Relaxed point defects in Tb6YTe8 (Fm-3m)

Each is one defect in a periodic cell, named by the atoms that it adds and removes. Nearby atoms may have rearranged, and its site needn't be the most stable one. Unless it was free, the lattice is the bulk crystal's, which may come from another functional.

One interstitial H atom (HTb6Te8Y), relaxed in r2SCAN+rVV10 with the lattice free:
16
Lattice="6.037 -0.0038 -6.0358 -6.037 -6.0358 -0.0038 -0.2127 6.2449 -6.245" pbc="T T T"
Te 2.881 3.208 -9.253
Te -0.179 0.15 -9.207
Tb -0.176 3.205 -9.249
Tb 2.884 0.129 -9.04
Tb -3.314 0.309 -8.974
Tb -3.314 2.93 -6.354
Y -5.937 0.283 -6.327
Tb 2.884 2.996 -6.174
Te -0.179 3.163 -6.194
Te -0.084 -2.869 -6.075
Te -2.745 -0.064 -5.98
Te 3.123 -0.087 -5.958
Te -0.084 0.031 -3.175
Tb -6.123 -2.914 -3.131
Te -3.049 -2.916 -3.128
H -4.232 -4.835 -1.21
